Relaxed structures: amorphous Sb50As20Te18S12

A learned potential made each cell by melting and quenching, and DFT then relaxed it at 0 K.

A cell of the glass, with its volume free (20 As, 12 S, 50 Sb and 18 Te atoms), relaxed in r2SCAN+rVV10:
100
Lattice="14.4156 0 0 0 14.4156 0 0 0 14.4156" pbc="T T T"
Te 8.619 11.725 0.002
Sb 1.269 8.602 0.106
As 8.308 0.911 0.336
Sb 9.376 3.393 0.31
Sb 4.864 8.372 0.256
Sb 1.719 1.23 0.502
Sb 12.127 10.105 0.554
Sb 5.583 2.764 0.663
As 3.848 4.849 0.738
S 10.388 6.288 0.827
As 4.94 13.256 0.976
Te 0.74 11.792 1.125
S 6.416 9.881 1.346
Sb 8.493 8.033 1.471
Sb 1.427 3.914 1.598
As 3.973 0.945 1.872
S 11.992 13.824 1.979
Te 1.276 7.137 2.568
Sb 11.832 6.844 2.702
Sb 0.455 14.209 2.694
S 12.863 4.627 2.773
Sb 4.086 11.489 2.859
Te 7.436 4.773 3.063
Sb 4.658 5.256 3.266
As 7.632 12.675 3.361
As 9.958 2.519 3.595
Sb 6.646 0.733 3.869
Te 4.358 7.975 4.016
Sb 13.975 9.639 4.102
Sb 11.409 0.299 4.189
S 10.525 10.535 4.21
Sb 2.856 13.623 4.361
Sb 2.585 3.46 4.607
S 10.328 6.221 4.634
Sb 6.918 9.023 4.724
As 5.976 11.541 4.788
Sb 11.678 4.15 4.949
S 1.839 9.91 4.941
Te 0.001 1.945 5.105
Sb 9.57 12.614 5.173
Te 13.411 12.228 5.304
As 8.544 1.728 5.462
Sb 0.861 5.558 5.722
Sb 7.171 4.027 5.85
Sb 5.001 0.119 6.158
As 13.08 8.232 6.313
Sb 10.577 9.236 6.406
Sb 1.607 11.952 6.389
Sb 4.55 2.919 6.734
Sb 4.847 6.429 6.964
As 0.994 0.584 7.112
As 2.323 7.27 7.237
Sb 6.415 8.782 7.594
S 0.056 4.383 7.87
As 14.053 9.848 7.937
Te 10.805 3.035 8.024
As 13.343 0.363 8.224
Sb 11.768 11.284 8.171
Te 4.122 10.336 8.273
Te 7.854 11.9 8.272
Sb 9.371 0.02 8.369
Sb 12.094 5.608 8.378
Sb 8.176 4.259 8.79
Te 6.937 1.374 8.911
Te 9.352 7.032 9.025
Te 2.644 2.049 9.146
Sb 5.374 12.887 9.27
Sb 1.316 6.173 9.416
Te 5.527 5.665 9.678
As 13.826 13.007 9.916
As 1.766 12.216 9.975
As 13.688 8.614 10.069
Sb 14.236 2.118 10.276
Sb 11.26 9.739 10.678
Sb 3.167 4.356 10.824
Sb 3.05 8.271 10.878
Te 10.492 14.255 10.942
As 12.543 5.51 11.033
Sb 11.468 3 11.314
S 7.278 9.223 11.412
Sb 8.356 11.461 11.382
Sb 0.942 10.167 11.539
Sb 10.182 6.622 11.733
Sb 8.744 4.029 11.851
As 6.137 12.877 11.922
As 14.091 0.048 11.953
Sb 7.595 0.812 12.046
Sb 2.354 14.088 11.983
Sb 5.049 9.91 12.213
S 1.057 3.302 12.299
Te 5.118 2.328 12.379
Te 12.454 11.577 12.551
S 2.11 6.909 12.875
Sb 14.094 4.735 13.757
As 9.755 9.397 13.948
Sb 3.031 12.04 13.919
Sb 12.133 2.514 14.117
Te 6.899 6.49 14.088
S 13.254 8.076 14.138
Sb 10.561 13.956 14.256

A cell of the glass, with its volume free (20 As, 12 S, 50 Sb and 18 Te atoms), relaxed in r2SCAN+rVV10:
100
Lattice="14.373 0 0 0 14.373 0 0 0 14.373" pbc="T T T"
As 14.148 9.596 0.034
As 12.348 5.604 0.245
As 0.078 2.513 0.433
Sb 5.137 13.755 0.404
Te 6.222 1.996 0.517
Te 10.139 2.171 0.636
Sb 1.732 5.517 0.563
Te 12.504 13.058 0.638
S 8.588 13.057 0.809
Sb 0.637 11.857 1.148
Te 4.395 10.646 1.211
As 10.156 6.014 1.297
As 12.698 3.638 1.784
Sb 0.166 7.674 1.925
Te 7.146 7.84 2.184
Sb 3.288 3.691 2.258
Te 10.902 10.008 2.3
Sb 10.14 0.034 2.469
Sb 0.32 0.879 2.625
Sb 7.13 5.044 2.647
Sb 4.252 7.687 2.59
S 3.601 14.274 2.906
Sb 11.531 7.335 3.241
S 12.48 1.384 3.549
As 14.219 4.779 3.483
Sb 2.918 11.893 3.578
S 8.407 1.433 3.724
As 4.698 5.3 3.882
As 1.403 2.973 4.039
Te 1.725 8.74 4.048
S 10.546 3.959 4.07
Sb 8.605 10.259 4.116
Sb 12.308 11.971 4.326
Sb 6.988 13.911 4.423
Sb 4.698 1.229 4.72
Te 5.093 10.873 5.12
Sb 8.56 4.934 5.215
Sb 9.452 7.718 5.266
Sb 12.37 4.812 5.532
As 9.922 12.168 5.56
Te 1.1 13.292 5.671
Te 13.217 9.719 5.818
Sb 12.114 0.158 6.084
Sb 2.55 5.883 6.217
Te 6.441 7.34 6.492
Sb 9.606 1.645 6.712
Sb 13.578 2.5 6.896
As 4.212 14.044 6.876
As 7.839 14.014 6.963
Sb 3.057 10.319 7.106
Te 6.047 3.439 7.172
Te 0.151 6.858 7.542
As 2.031 0.556 7.576
As 10.58 11.345 7.829
Sb 10.629 7.859 7.913
S 7.24 10.551 7.868
Sb 4.065 7.637 7.95
Sb 14.33 11.245 8.043
Sb 2.99 3.872 8.384
Te 10.063 5.084 8.38
Sb 5.98 0.91 8.462
Sb 12.297 13.21 8.685
Sb 7.85 8.475 9.005
S 10.078 1.307 9.137
Sb 0.342 4.63 9.294
Sb 8.515 12.18 9.308
Sb 12.209 2.741 9.427
Sb 6.888 5.06 9.42
Te 4.084 11.621 9.389
Sb 1.718 13.333 9.809
Sb 13.068 9.562 10.1
Sb 4.108 5.646 10.35
Sb 1.318 8.43 10.626
As 14.076 0.996 10.809
Sb 11.079 6.677 10.949
As 9.227 10.135 10.919
Sb 7.543 2.83 11.17
Te 5.489 8.709 11.241
Sb 3.414 0.934 11.306
S 1.373 2.452 11.328
S 13.122 11.462 11.655
Te 0.412 6.01 11.766
S 10.356 13.61 11.817
As 8.543 6.523 11.89
Te 6.115 13.118 12.02
Sb 11.547 4.199 12.436
Sb 5.114 3.473 12.61
Sb 7.227 10.397 12.686
Sb 3.465 10.986 12.842
Sb 10.924 11.422 12.825
S 11.607 8.288 12.889
As 8.881 4.335 12.981
As 1.799 8.941 13.218
As 1.495 12.796 13.164
Sb 8.539 0.289 13.307
Sb 12.646 1.159 13.283
As 2.8 0.378 13.862
S 5.926 5.41 13.952
Sb 9.406 8.035 14.013
Sb 4.042 7.07 14.088

A cell of the glass, with its volume free (20 As, 12 S, 50 Sb and 18 Te atoms), relaxed in r2SCAN+rVV10:
100
Lattice="14.4377 0 0 0 14.4377 0 0 0 14.4377" pbc="T T T"
S 1.813 8.786 0.191
Te 12.914 13.305 0.264
Sb 0.79 0.54 0.535
Sb 8.756 2.754 0.516
Te 2.411 12.661 0.812
Sb 11.026 4.766 0.914
Sb 10.055 11.564 0.859
Sb 13.705 6.022 1.413
Te 8.398 9.344 1.382
Sb 4.712 1.249 1.55
Sb 11.548 1.14 1.655
Sb 4.961 5.121 1.713
S 6.456 13.876 2.314
Sb 11.435 9.183 2.424
Sb 0.836 3.803 2.462
Sb 2.124 7.621 2.46
As 6.28 7.137 2.842
As 6.053 3.054 3.023
Sb 8.815 5.866 2.952
As 4.318 8.971 3.051
As 13.56 0.459 3.331
S 2.975 1.147 3.266
S 11.36 3.316 3.411
S 12.811 7.144 3.399
Te 13.998 10.852 3.365
Sb 6.756 11.004 3.499
Sb 8.361 0.109 3.844
S 8.908 12.16 4.078
Sb 2.868 11.46 4.246
Sb 2.629 5.108 4.366
Sb 13.517 2.884 4.593
As 11.568 14.023 4.58
Sb 0.55 8.588 4.84
Sb 9.72 7.828 4.88
Sb 4.209 2.689 4.951
Sb 9.053 3.879 5.1
S 5.025 12.436 5.08
Sb 5 7.448 5.161
As 1.478 13.625 5.155
Sb 12.367 11.686 5.635
Sb 7.274 9.13 5.744
S 2.308 9.925 6.124
Te 6.427 4.603 6.325
Sb 12.673 5.634 6.297
As 11.757 1.168 6.426
Sb 7.25 0.289 6.7
As 9.987 5.846 6.677
As 0.962 1.731 6.873
As 0.072 12.657 6.915
Sb 3.189 0.142 6.952
Te 1.626 5.763 6.996
Te 12.548 8.448 7.34
Sb 5.11 10.85 7.381
As 13.621 0.324 7.901
Te 7.632 12.158 7.854
Sb 9.773 0.624 8.169
S 12.789 4.386 8.372
Sb 7.535 7.47 8.425
Sb 6.954 2.968 8.64
S 9.472 3.034 8.626
Sb 0.933 3.62 8.77
Sb 3.171 12.448 8.981
Sb 14.076 10.352 9.078
Te 11.606 11.765 9.086
Te 3.785 2.989 9.444
Sb 4.157 5.803 9.486
Sb 9.896 8.601 9.682
Te 5.537 9.064 9.686
Sb 13.488 6.595 10.039
S 4.867 13.864 10.128
Te 6.908 5.411 10.427
As 2.095 8.683 10.647
Sb 10.751 6.027 10.77
Te 0.392 13.15 11.03
Sb 7.208 11.731 11.136
As 7.789 1.243 11.257
As 14.175 8.985 11.376
Sb 11.921 13.101 11.747
As 9.031 13.594 11.777
As 3.129 10.596 11.906
Te 11.727 2.059 12.074
Te 0.281 5.065 12.056
Sb 2.877 6.5 12.105
Sb 8.62 9.407 12.153
Te 1.613 1.187 12.292
As 9.234 2.994 12.316
Sb 5.183 3.485 12.467
Sb 4.236 13.767 12.531
As 10.919 10.654 12.911
As 6.182 1.136 13.184
Te 5.612 7.704 13.228
Sb 0.873 11.172 13.215
Sb 10.218 6.89 13.475
S 6.262 12.115 13.607
Te 2.867 3.348 14.121
Sb 12.431 8.653 14.1
Sb 7.056 5.015 14.181
Sb 4.082 9.783 14.327
As 12.779 2.807 14.356
Sb 8.154 13.697 14.367

A cell of the glass, with its volume free (20 As, 12 S, 50 Sb and 18 Te atoms), relaxed in r2SCAN+rVV10:
100
Lattice="14.5815 0 0 0 14.5815 0 0 0 14.5815" pbc="T T T"
Sb 6.021 13.955 0.139
As 8.379 6.046 0.359
Te 11.965 4.659 0.539
As 12.635 0.312 0.641
Te 2.32 8.407 0.598
S 12.833 7.799 0.949
As 14.271 11.046 1.137
As 0.553 3.288 1.309
Sb 3.721 5.323 1.344
Sb 3.154 2.453 1.418
Sb 11.804 10.002 1.39
Te 2.071 13.766 1.521
As 6.152 2.597 1.654
As 11.489 13.275 2.054
Sb 3.814 11.101 2.204
As 8.153 1.367 2.443
As 13.548 1.755 2.413
Sb 10.079 5.584 2.434
Sb 6.368 5.082 2.556
As 5.935 12.853 2.585
Sb 0.31 7.145 2.7
Sb 8.357 11.756 2.692
As 8.06 9.073 2.889
Te 5.488 8.59 2.991
S 11.976 9.577 3.816
Sb 0.404 0.06 3.895
Sb 9.444 3.181 3.94
As 13.068 12.795 3.967
Sb 14.474 9.748 4.097
S 13.172 5.707 4.212
Sb 11.052 0.049 4.307
Te 3.371 2.199 4.257
Sb 6.698 0.258 4.451
S 2.992 11.175 4.532
Te 2.512 6.729 4.651
As 9.018 8.266 5.044
Sb 4.918 4.445 5.054
Sb 0.412 4.274 5.203
Sb 8.833 12.962 5.264
Sb 4.413 9.41 5.589
Te 13.453 1.911 6.039
S 6.255 11.041 6.015
As 7.09 7.152 6.081
Te 7.181 3 6.186
S 10.56 4.883 6.238
Sb 12.085 6.799 6.355
S 14.319 9.047 6.479
Sb 7.855 9.504 7.141
S 4.62 0.056 7.264
Sb 1.54 7.531 7.318
As 12.082 13.454 7.297
Sb 1.161 0.899 7.446
Sb 0.085 12.735 7.375
Sb 14.268 5.358 7.798
Sb 8.554 5.51 7.751
Te 11.24 11.015 7.81
Te 3.316 3.817 8.003
Sb 10.345 1.874 8.163
S 8.358 0.386 8.354
Sb 3.407 11.052 8.447
Sb 5.514 2.05 8.463
Sb 5.545 12.961 8.854
Te 10.328 7.502 9.063
Te 4.856 8.677 9.258
As 11.784 14.57 9.497
S 0.339 1.379 9.7
Sb 9.442 13.352 10.014
Sb 1.361 3.618 10.127
Te 6.43 5.429 10.112
Te 0.108 7.925 10.117
Sb 12.619 10.351 10.201
Sb 14.475 12.629 10.236
As 9.645 3.371 10.373
Sb 11.371 5.415 10.741
As 2.056 11.07 10.718
S 4.632 14.249 10.771
Sb 2.386 6.441 11.25
Sb 7.806 7.631 11.17
Te 7.08 11.234 11.573
Sb 3.858 8.816 11.917
As 8.677 0.462 11.993
Sb 11.04 1.73 12.02
Sb 3.149 12.992 12.225
Te 11.397 12.033 12.29
Te 2.901 2.476 12.416
S 13.903 4.194 12.353
Sb 10.072 7.003 12.965
Sb 13.463 8.111 13.014
As 8.519 4.289 13.235
Sb 4.605 5.05 13.152
Sb 0.245 2.214 13.475
Te 6.043 7.668 13.532
Sb 6.357 2.755 13.562
Sb 0.779 6.003 13.633
Sb 9.099 10.913 13.552
Sb 5.172 11.414 13.625
As 0.716 9.97 13.773
Sb 14.522 13.255 14.255
Sb 8.878 13.728 14.347
Sb 10.128 2.641 14.574

A cell of the glass, with its volume free (20 As, 12 S, 50 Sb and 18 Te atoms), relaxed in r2SCAN+rVV10:
100
Lattice="14.5422 0 0 0 14.5422 0 0 0 14.5422" pbc="T T T"
Sb 6.057 4.277 0.247
Te 7.529 6.803 0.228
As 13.497 3.709 0.382
Sb 10.99 4.64 0.365
Te 3.151 11.379 0.728
S 13.663 11.641 0.915
Sb 11.771 7.339 1.084
Sb 6.816 13.912 1.089
Te 9.66 11.408 1.293
Te 4.312 0.704 1.505
Sb 11.487 0.422 1.563
Sb 2.185 3.705 1.564
As 0.151 5.509 1.577
As 4.179 5.504 1.731
As 7.632 2.814 1.991
Sb 3.705 8.921 2.016
Sb 6.662 8.903 2.095
Sb 0.788 0.505 2.588
Sb 13.183 2.451 2.719
Sb 13.234 13.06 2.861
Te 14.087 9.021 3.134
Sb 8.345 4.969 3.406
Sb 6.403 12.402 3.504
Te 9.598 0.647 3.63
Sb 5.512 2.323 3.566
Sb 3.569 12.831 3.775
S 1.888 3.586 4.04
Te 9.738 8.572 4.047
As 10.9 4.52 4.219
Sb 11.932 10.403 4.215
Te 5.894 7.584 4.448
Sb 13.957 6.469 4.6
Sb 3.711 5.253 4.683
Sb 6.565 0.15 5.25
Sb 2.024 7.603 5.151
S 3.771 10.809 5.307
Sb 1.062 0.86 5.466
S 7.347 3.997 5.498
S 9.237 11.784 5.674
Sb 10.254 2.493 5.827
As 3.919 0.009 5.962
Sb 10.226 6.491 6.024
As 11.739 13.618 5.988
As 12.75 1.36 6.146
S 0.746 12.994 6.071
Sb 7.292 10.353 6.208
Te 14.42 4.107 6.652
Sb 6.817 6.025 6.892
As 12.626 7.169 6.886
Sb 12.571 9.761 7.056
Sb 3.452 12.208 7.288
Sb 9.371 13.629 7.261
Te 4.333 4.692 7.531
As 1.24 7.305 7.688
As 0.76 9.741 7.734
S 4.966 8.574 7.83
Sb 13.524 12.984 7.924
Te 8.735 8.847 8.232
Te 6.277 12.139 8.239
Te 10.617 4.18 8.404
As 13.559 1.071 8.479
As 7.072 1.779 9.128
Sb 7.951 4.325 9.23
Sb 3.496 7.121 9.19
Te 3.418 0.889 9.312
Sb 13.817 4.25 9.371
Sb 10.073 11.513 9.562
Sb 11.156 0.933 9.739
S 1.742 4.172 9.707
Sb 6.298 9.368 9.79
As 11.459 7.606 10.055
As 13.875 6.835 10.3
As 5.082 2.563 10.416
Sb 0.488 9.781 10.421
Te 1.054 12.644 10.401
As 12.148 9.945 10.497
S 11.766 13.149 10.461
S 6.212 6.943 10.874
Te 3.408 9.599 11.154
As 8.251 1.258 11.292
Sb 1.429 1.429 11.328
S 10.176 7.217 11.826
Te 8.414 11.522 11.836
Sb 4.815 13.166 11.782
Sb 2.235 5.13 11.908
Sb 11.11 4.485 12.015
Sb 8.288 3.859 12.065
Te 12.035 1.743 12.287
As 14.128 5.613 12.432
Sb 5.876 1.189 12.621
S 2.654 2.897 12.931
Sb 5.566 8.188 12.885
As 12.44 9.994 12.917
Sb 2.161 13.583 12.858
Sb 12.804 12.619 13.304
Sb 9.936 13.224 13.732
Sb 10.109 9.076 13.918
Sb 5.756 11.706 14.132
Sb 3.261 7.157 14.346
Sb 14.411 7.516 14.303

A cell of the glass, with its volume free (20 As, 12 S, 50 Sb and 18 Te atoms), relaxed in r2SCAN+rVV10:
100
Lattice="14.46 0 0 0 14.46 0 0 0 14.46" pbc="T T T"
S 1.345 1.025 0.07
Sb 2.637 3.282 0.076
Sb 7.55 2.114 0.156
Sb 10.846 14.361 0.287
Sb 9.431 11.834 0.576
Sb 2.687 9.558 0.744
As 0.386 12.495 0.939
Sb 4.167 13.635 0.911
Te 12.47 7.13 1.111
As 0.166 10.077 1.528
Sb 9.743 3.93 1.673
Te 0.616 4.452 1.711
Sb 6.894 14.294 1.844
Sb 5.844 3.759 1.929
S 8.585 8.202 2.103
As 6.137 10.62 2.212
Te 12.735 13.482 2.235
As 3.839 11.391 2.37
Sb 6.093 7.95 2.559
As 3.415 1 2.792
Te 2.934 7.059 3.143
Te 9.648 1.536 3.313
S 7.603 4.91 3.322
Sb 11.199 10.149 3.285
Sb 0.159 1.471 3.529
As 5.696 1.618 3.518
Sb 11.387 5.629 3.569
Sb 0.914 10.816 3.995
Sb 9.425 12.324 4.159
Sb 9.677 7.921 4.281
S 12.745 2.681 4.587
As 3.197 13.781 4.633
Sb 6.825 11.136 4.814
S 1.683 3.06 4.9
Te 13.92 6.473 4.874
Sb 4.55 5.494 4.962
Sb 8.378 3.313 5.165
As 6.045 7.734 5.296
Sb 1.931 8.481 5.316
As 12.958 10.522 5.262
As 5.61 13.543 5.274
As 14.214 13.915 5.513
S 10.278 4.665 5.848
S 11.991 14.26 5.847
As 4.425 9.506 5.871
Sb 14.157 3.44 6.453
Sb 12.426 8.204 6.509
Sb 3.268 1.243 6.585
S 3.004 5.835 6.847
Sb 10.979 12.134 6.753
As 0.607 0.962 7.244
Te 7.865 0.818 7.413
S 6.088 4.054 7.507
Sb 8.003 6.54 7.547
Te 2.227 11.708 7.569
Te 9.387 9.22 7.81
Sb 4.593 13.276 7.751
Sb 7.363 11.202 7.962
Te 11.644 1.859 8.28
Sb 3.592 9.361 8.439
Sb 14.409 8.653 8.625
Sb 4.51 5.399 8.772
S 6.032 7.371 8.854
Te 13.268 12.313 8.924
Sb 9.217 13.274 8.888
Sb 11.509 5.771 9.194
As 13.681 0.37 9.257
Te 0.317 5.985 9.35
Sb 7.399 2.672 9.56
S 9.032 5.527 9.593
Sb 2.996 2.344 10.064
Sb 5.316 11.002 10.123
As 12.3 3.437 10.264
As 5.389 1.182 10.53
Sb 10.683 10.619 10.758
Sb 1.812 14.193 10.786
As 12.937 9.057 10.901
Te 8.546 8.752 11.28
Te 9.088 1.056 11.523
As 12.18 6.824 11.58
Sb 2.472 6.485 11.722
As 4.975 9.027 11.893
Sb 10.226 3.598 12.01
As 1.712 3.846 11.998
Sb 5.852 4.879 12.194
Sb 4.016 13.006 12.29
Sb 12.2 13.896 12.253
Sb 2.696 10.42 12.409
Sb 0.042 1.302 12.516
Sb 5.202 2.137 13
Sb 13.96 11.834 12.972
Te 7.465 12.445 13.055
S 0.869 7.538 13.248
Sb 10.321 7.608 13.43
Sb 6.966 9.683 13.542
Sb 11.479 10.378 13.542
Sb 13.904 5.487 13.77
Te 7.949 5.665 13.894
Te 4.143 6.117 14.076
Te 11.846 3.044 14.309
